Relaxed crystal structures

Rb3Mo2F9 (R3m), relaxed in r2SCAN+U:
{"group": "R3m", "cell": {"a": 6.147, "c": 22.601}, "sites": [["Mo", "3a", 0, 0, 0.0635], ["Mo", "3a", 0, 0, 0.9413], ["Rb", "3a", 0, 0, 0.2245], ["Rb", "3a", 0, 0, 0.4693], ["Rb", "3a", 0, 0, 0.6769], ["F", "9b", 0.1562, 0.8438, 0.0024], ["F", "9b", 0.8455, 0.1545, 0.1129], ["F", "9b", 0.8351, 0.1649, 0.8993]]}

Tl3Mo2F9 (R3m), relaxed in r2SCAN+U:
{"group": "R3m", "cell": {"a": 6.145, "c": 22.946}, "sites": [["Mo", "3a", 0, 0, 0.0628], ["Mo", "3a", 0, 0, 0.9379], ["Tl", "3a", 0, 0, 0.2208], ["Tl", "3a", 0, 0, 0.477], ["Tl", "3a", 0, 0, 0.6964], ["F", "9b", 0.15, 0.85, 0.0008], ["F", "9b", 0.8463, 0.1537, 0.1136], ["F", "9b", 0.8378, 0.1622, 0.8931]]}

AgMoF8 (P63), relaxed in r2SCAN+U:
{"group": "P6_3", "cell": {"a": 7.053, "c": 8.019}, "sites": [["Ag", "2a", 0, 0, 0], ["F", "2a", 0, 0, 0.2505], ["Mo", "2b", "1/3", "2/3", 0.9552], ["F", "2b", "1/3", "2/3", 0.1835], ["F", "6c", 0.2239, 0.3618, 0.0189], ["F", "6c", 0.1017, 0.5174, 0.81]]}

CuMoF8 (P21), relaxed in r2SCAN+U:
{"group": "P2_1", "cell": {"a": 5.081, "b": 4.883, "c": 11.945, "beta": 99.97}, "sites": [["Cu", "2a", 0.2492, 0, 0.0001], ["F", "2a", 0.4611, 0.3125, 0.0409], ["F", "2a", 0.9609, 0.1876, 0.0414], ["Mo", "2a", 0.6757, 0.751, 0.3191], ["F", "2a", 0.4121, 0.894, 0.2095], ["F", "2a", 0.8479, 0.608, 0.2087], ["F", "2a", 0.5153, 0.9048, 0.4297], ["F", "2a", 0.9284, 0.5973, 0.4289], ["F", "2a", 0.8791, 1.0591, 0.3168], ["F", "2a", 0.4706, 0.443, 0.3177]]}

MoOF2 (Cc), relaxed in r2SCAN+U:
{"group": "Cc", "cell": {"a": 9.997, "b": 5.037, "c": 5.528, "beta": 130.46}, "sites": [["Mo", "4a", 0, 0.2234, 0], ["O", "4a", 0.9341, 0.0514, 0.6386], ["F", "4a", 0.0767, 0.4448, 0.3934], ["F", "4a", 0.2562, 0.1008, 0.2622]]}

MoOF2 (P2/m), relaxed in r2SCAN+U:
{"group": "P2/m", "cell": {"a": 5.527, "b": 4.071, "c": 5.594, "beta": 90.95}, "sites": [["Mo", "2m", 0.2213, 0, 0.2489], ["O", "1a", 0, 0, 0], ["O", "1c", 0, 0, 0.5], ["F", "1d", 0.5, 0, 0], ["F", "1g", 0.5, 0, 0.5], ["F", "2n", 0.2507, 0.5, 0.2536]]}

MoOF2 (Imma), relaxed in r2SCAN+U:
{"group": "Imma", "cell": {"a": 11.978, "b": 7.827, "c": 5.575}, "sites": [["Mo", "8f", 0.1252, 0, 0], ["O", "8h", 0, 0.0602, 0.1942], ["F", "8g", 0.25, 0.048, 0.25], ["F", "8i", 0.1419, 0.25, 0.8949]]}

Mo2OF4 (Cmmm), relaxed in r2SCAN+U:
{"group": "Cmmm", "cell": {"a": 12.835, "b": 4.242, "c": 4.12}, "sites": [["Mo", "4g", 0.1475, 0, 0], ["O", "2a", 0, 0, 0], ["F", "4h", 0.1607, 0, 0.5], ["F", "4g", 0.326, 0, 0]]}

CuMoF8 (P4212), relaxed in r2SCAN+U:
{"group": "P42_12", "cell": {"a": 5.214, "c": 13.139}, "sites": [["Cu", "2c", 0, 0.5, 0.001], ["F", "4e", 0.296, 0.296, 0], ["F", "2c", 0, 0.5, 0.1981], ["Mo", "2c", 0, 0.5, 0.3379], ["F", "2c", 0, 0.5, 0.4774], ["F", "8g", 0.3021, 0.6775, 0.3379]]}

Cs3Mo2F9 (R3m), relaxed in r2SCAN:
{"group": "R3m", "cell": {"a": 6.534, "c": 22.02}, "sites": [["Mo", "3a", 0, 0, 0.0556], ["Mo", "3a", 0, 0, 0.9471], ["Cs", "3a", 0, 0, 0.2273], ["Cs", "3a", 0, 0, 0.4605], ["Cs", "3a", 0, 0, 0.6744], ["F", "9b", 0.1593, 0.8407, 0.0022], ["F", "9b", 0.8542, 0.1458, 0.1048], ["F", "9b", 0.8478, 0.1522, 0.9028]]}

MoF3 (Pm-3m), relaxed in HSE06:
{"group": "Pm-3m", "cell": {"a": 4.079}, "sites": [["Mo", "1a", 0, 0, 0], ["F", "3d", 0.5, 0, 0]]}
